Relaxed structures: Fdd2 Ba3P4(110) on F-43m ZnS(100)

2 cells of Ba3P4(110) on 10 of ZnS(100), with [001] along [02-1]; the film is strained by +2.3% and −2.9% in the plane and +0.5% along its normal. The learned potential PET-MAD placed the film on the substrate, for up to three pairs of terminations. DFT then relaxed up to 6 Å on each side of the interface, with the rest of the substrate held and the rest of the film rigid, and the same atoms of each slab alone.

The strained slab of Fdd2 Ba3P4(110) alone (48 Ba and 64 P atoms), relaxed in r2SCAN+rVV10:
112
Lattice="-3.7975 11.3925 0 -11.3925 -3.7975 0 0 0 35.84" pbc="T T F"
P -4.368 -0.128 6.661
P -6.265 5.566 6.66
Ba -3.227 5.229 7.329
Ba -5.128 10.929 7.328
Ba -7.231 -1.033 7.373
Ba -9.129 4.664 7.373
P -10.413 -1.845 8.227
P -12.312 3.85 8.226
P -1.173 2.567 8.283
P -6.094 4.178 8.326
P -3.073 8.261 8.283
P -7.993 9.874 8.326
Ba -4.476 1.614 9.211
Ba -6.366 7.314 9.208
Ba -10.9 1.09 9.492
Ba -12.8 6.785 9.492
P -9.022 -1.444 10.046
P -7.865 0.476 10.02
P -10.921 4.252 10.046
P -9.765 6.173 10.02
P -4.855 4.694 10.22
P -6.753 10.39 10.22
Ba -0.671 1.258 11.191
Ba -7.774 3.671 11.153
Ba -2.569 6.954 11.191
Ba -9.672 9.365 11.153
P -3.655 0.245 11.959
P -5.554 5.942 11.958
P -12.211 0.5 12.37
P -14.11 6.196 12.37
Ba -3.912 3.346 13.036
Ba -5.811 9.042 13.036
Ba -9.071 0.036 13.13
Ba -10.97 5.732 13.13
P -12.105 -0.883 14.092
P -9.045 3.173 14.124
P -14.004 4.813 14.092
P -10.944 8.869 14.124
P -6.957 2.413 14.162
P -8.856 8.109 14.162
Ba -5.231 -0.177 15.005
Ba -12.309 2.202 15.002
Ba -7.13 5.519 15.005
Ba -14.208 7.898 15.002
P -5.475 2.923 15.893
P -4.23 4.761 15.921
P -7.374 8.62 15.893
P -6.129 10.457 15.921
P -10.783 -0.438 15.963
P -12.682 5.258 15.963
Ba -2.35 2.276 16.912
Ba -4.249 7.972 16.912
Ba -8.45 1.802 17.003
Ba -10.348 7.498 17.003
P -11.514 0.771 17.663
P -13.412 6.467 17.663
P -6.724 -0.835 18.146
P -8.622 4.861 18.146
Ba -9.816 -1.787 18.812
Ba -11.715 3.909 18.812
Ba -5.482 4.397 18.906
Ba -7.381 10.093 18.906
P -1.469 1.077 19.938
P -3.558 1.838 19.9
P -8.516 3.478 19.868
P -3.368 6.774 19.938
P -5.456 7.534 19.9
P -10.415 9.174 19.868
Ba -6.821 0.867 20.779
Ba -1.642 4.184 20.782
Ba -8.72 6.563 20.779
Ba -3.541 9.88 20.782
P -11.38 -2.21 21.669
P -10.135 -0.372 21.698
P -13.279 3.487 21.669
P -7.194 3.922 21.739
P -12.034 5.324 21.698
P -9.093 9.619 21.739
Ba -10.154 2.839 22.688
Ba -12.053 8.535 22.688
Ba -2.962 0.467 22.779
Ba -4.861 6.163 22.779
P -6.026 -0.564 23.439
P -7.925 5.132 23.439
P -3.135 3.526 23.922
P -5.033 9.222 23.922
Ba -6.208 2.587 24.611
Ba -8.107 8.283 24.611
Ba -11.434 -0.739 24.665
Ba -13.333 4.957 24.665
P -3.02 2.102 25.623
P -4.919 7.798 25.623
P -9.295 1.638 25.764
P -11.386 2.456 25.815
P -11.194 7.334 25.764
P -13.285 8.153 25.815
Ba -7.408 -0.915 26.283
Ba -9.307 4.781 26.283
Ba -3.335 5.131 26.643
Ba -5.234 10.827 26.643
P -1.656 2.463 27.483
P -6.598 3.924 27.534
P -3.555 8.16 27.483
P -8.497 9.62 27.534
P -7.91 2.122 27.58
P -9.809 7.818 27.58
Ba -10.918 0.874 28.438
Ba -12.817 6.57 28.438
Ba -4.638 1.559 28.464
Ba -6.537 7.255 28.464
P -2.382 3.602 29.188
P -4.281 9.298 29.188

The interface (48 Ba, 64 P, 70 S and 70 Zn atoms), relaxed in r2SCAN+rVV10:
252
Lattice="-3.7975 11.3925 0 -11.3925 -3.7975 0 0 0 56" pbc="T T F"
S -11.397 -1.899 6.767
S -7.599 1.899 6.767
S -11.397 5.696 6.767
S -3.802 5.696 6.767
S -7.599 9.494 6.767
Zn -11.396 -3.345 8.376
Zn -11.395 -0.449 8.375
Zn -3.8 -0.449 8.375
Zn -7.599 0.452 8.376
Zn -7.597 3.349 8.375
Zn -11.396 4.25 8.376
Zn -3.801 4.25 8.376
Zn -11.395 7.146 8.375
Zn -3.8 7.146 8.375
Zn -7.599 8.047 8.376
S -9.5 0.003 9.64
S -5.699 0.003 9.638
S -1.905 0.003 9.64
S -13.297 3.801 9.64
S -9.496 3.8 9.638
S -5.702 3.801 9.64
S -1.901 3.8 9.638
S -13.294 7.598 9.638
S -9.5 7.598 9.64
S -5.699 7.598 9.638
Zn -9.471 -1.896 10.992
Zn -5.725 -1.896 10.994
Zn -13.268 1.902 10.992
Zn -9.522 1.902 10.994
Zn -5.673 1.902 10.992
Zn -1.927 1.902 10.994
Zn -13.32 5.699 10.994
Zn -9.471 5.699 10.992
Zn -5.725 5.699 10.994
Zn -5.673 9.497 10.992
S -11.395 -1.899 12.32
S -7.598 -1.898 12.349
S -11.395 1.899 12.349
S -7.598 1.899 12.32
S -3.8 1.899 12.349
S -11.395 5.696 12.32
S -7.598 5.697 12.349
S -3.8 5.696 12.32
S -7.598 9.494 12.32
S -3.8 9.494 12.349
Zn -11.393 0 13.675
Zn -7.595 0 13.675
Zn -3.797 0 13.675
Zn 0 0 13.675
Zn -11.393 3.798 13.675
Zn -7.595 3.798 13.675
Zn -3.797 3.797 13.675
Zn -11.393 7.595 13.675
Zn -7.595 7.595 13.675
Zn -3.797 7.595 13.675
S -9.494 0 15.018
S -5.696 0 15.018
S -1.899 0 15.018
S -13.291 3.797 15.018
S -9.494 3.798 15.018
S -5.696 3.797 15.018
S -1.899 3.797 15.018
S -13.291 7.595 15.018
S -9.494 7.595 15.018
S -5.696 7.595 15.018
Zn -9.494 -1.899 16.36
Zn -5.696 -1.899 16.36
Zn -9.494 1.899 16.36
Zn -5.696 1.899 16.36
Zn -1.899 1.899 16.36
Zn -13.291 5.696 16.36
Zn -9.494 5.696 16.36
Zn -5.696 5.696 16.36
Zn -1.899 5.696 16.36
Zn -5.696 9.494 16.36
S -11.393 -1.899 17.703
S -7.595 -1.899 17.703
S -11.393 1.899 17.703
S -7.595 1.899 17.703
S -3.797 1.899 17.703
S -11.393 5.696 17.703
S -7.595 5.696 17.703
S -3.797 5.696 17.703
S -7.595 9.494 17.703
S -3.797 9.494 17.703
Zn -11.393 0 19.046
Zn -7.595 0 19.046
Zn -3.797 0 19.046
Zn 0 0 19.046
Zn -11.393 3.798 19.046
Zn -7.595 3.798 19.046
Zn -3.797 3.797 19.046
Zn -11.393 7.595 19.046
Zn -7.595 7.595 19.046
Zn -3.797 7.595 19.046
S -9.519 0.02 20.368
S -1.878 -0.015 20.391
S -5.684 0.079 20.372
S -13.293 3.811 20.395
S -9.501 3.79 20.376
S -1.907 3.795 20.414
S -5.7 3.861 20.367
S -13.298 7.53 20.392
S -9.48 7.499 20.35
S -5.687 7.599 20.458
Zn -9.419 9.458 21.499
Zn -9.665 -1.903 21.641
Zn -9.7 1.905 21.74
Zn -1.734 1.87 21.74
Zn -5.68 2.016 21.693
Zn -13.271 1.948 21.778
Zn -13.183 5.645 21.843
Zn -9.574 5.647 21.768
Zn -5.737 5.672 21.798
Zn -5.449 9.542 21.808
S -7.599 -1.919 22.704
S -7.552 9.455 22.874
S -7.661 1.97 22.955
S -11.474 1.767 23.137
S -3.748 1.955 23.054
S -3.861 5.79 23.143
S -11.353 -2.107 23.201
S -7.696 5.501 23.227
S -11.313 5.563 23.24
S -3.615 9.499 23.281
Zn -7.264 -0.035 23.849
Zn -4.324 -0.04 23.982
Zn -11.527 7.644 24.015
Zn -3.152 3.904 24.132
Zn -7.232 7.536 24.11
Zn -8.45 3.572 24.428
Zn -3.873 7.649 24.73
Zn -14.456 7.292 24.972
Zn -0.976 2.087 25.268
Zn -11.922 2.492 25.291
S -5.891 -0.298 25.528
S -5.906 8.003 25.746
S -1.775 4.092 25.872
S -12.461 8.023 25.964
S -9.608 2.813 26.174
P -13.584 3.818 26.374
P -0.821 0.246 26.605
Ba -11.053 5.482 27.186
Ba -9.184 -0.378 27.269
Ba -5.056 5.599 27.442
Ba -3.591 -0.609 27.47
P -13.281 2.697 28.376
P -11.315 -2.747 28.454
P -5.085 2.296 28.451
P -8.153 6.303 28.516
P -6.395 0.49 28.562
P -6.896 8.065 28.909
Ba -3.6 9.24 28.932
Ba -2.029 3.347 28.992
Ba -7.974 3.11 29.261
Ba -9.794 8.798 29.677
P -1.419 0.379 30.134
P -3.316 6.183 30.118
P -9.867 0.784 30.198
P -9.635 5.65 30.195
P -11.725 6.441 30.172
P -7.813 -0.027 30.258
Ba -9.868 -2.404 31.208
Ba -11.743 3.295 31.155
Ba -4.694 0.912 31.3
Ba -6.526 6.511 31.429
P -1.628 1.828 31.796
P -3.485 7.618 31.794
P -6.357 3.408 32.433
P -8.256 9.104 32.433
Ba -3.312 4.502 33.099
Ba -5.21 10.198 33.099
Ba -8.59 1.152 33.193
Ba -10.489 6.848 33.193
P -8.595 -2.05 34.187
P -11.708 1.785 34.225
P -5.612 2.237 34.155
P -10.494 3.647 34.187
P -13.607 7.481 34.225
P -7.511 7.934 34.155
Ba -11.535 -1.322 35.069
Ba -5.401 -0.869 35.066
Ba -13.433 4.374 35.069
Ba -7.3 4.828 35.066
P -2.007 0.129 35.985
P -6.937 1.8 36.026
P -1.807 5.102 35.956
P -3.905 5.825 35.985
P -8.835 7.496 36.026
P -3.706 10.798 35.956
Ba -3.919 2.709 36.975
Ba -5.817 8.405 36.975
Ba -10.147 2.192 37.066
Ba -12.046 7.888 37.066
P -7.078 3.206 37.726
P -8.976 8.902 37.726
P -9.946 -0.953 38.209
P -11.845 4.743 38.209
Ba -6.901 0.141 38.876
Ba -8.799 5.837 38.876
Ba -0.787 0.589 38.969
Ba -2.685 6.285 38.969
P -9.201 -2.124 39.931
P -11.1 3.573 39.931
P -3.905 1.222 40.002
P -2.69 3.083 39.963
P -5.803 6.918 40.002
P -4.589 8.779 39.963
Ba -10.889 0.467 40.842
Ba -5.63 3.81 40.845
Ba -12.788 6.163 40.842
Ba -7.529 9.507 40.845
P -5.396 0.741 41.733
P -7.295 6.437 41.733
P -10.526 -2.561 41.802
P -7.495 1.464 41.761
P -12.424 3.135 41.802
P -9.393 7.16 41.761
Ba -7.508 -1.652 42.751
Ba -2.344 1.629 42.843
Ba -9.406 4.044 42.751
Ba -4.243 7.325 42.843
P -10.667 -1.155 43.502
P -12.566 4.541 43.502
P -4.041 4.179 43.986
P -5.94 9.876 43.986
Ba -12.412 1.475 44.675
Ba -6.235 1.95 44.728
Ba -14.31 7.171 44.675
Ba -8.134 7.646 44.728
P -3.279 2.972 45.686
P -5.178 8.668 45.686
P -9.373 2.568 45.827
P -11.272 8.264 45.827
P -6.292 -1.218 45.878
P -8.191 4.478 45.878
Ba -9.351 -0.607 46.346
Ba -11.249 5.09 46.346
Ba -2.945 -0.112 46.706
Ba -4.844 5.584 46.706
P -4.586 2.443 47.546
P -6.485 8.139 47.546
P -11.003 -2.918 47.597
P -10.771 2.124 47.643
P -12.902 2.778 47.597
P -12.669 7.82 47.643
Ba -7.616 2.931 48.501
Ba -1.658 3.508 48.527
Ba -9.514 8.627 48.501
Ba -3.557 9.205 48.527
P -4.689 3.789 49.252
P -6.588 9.485 49.252
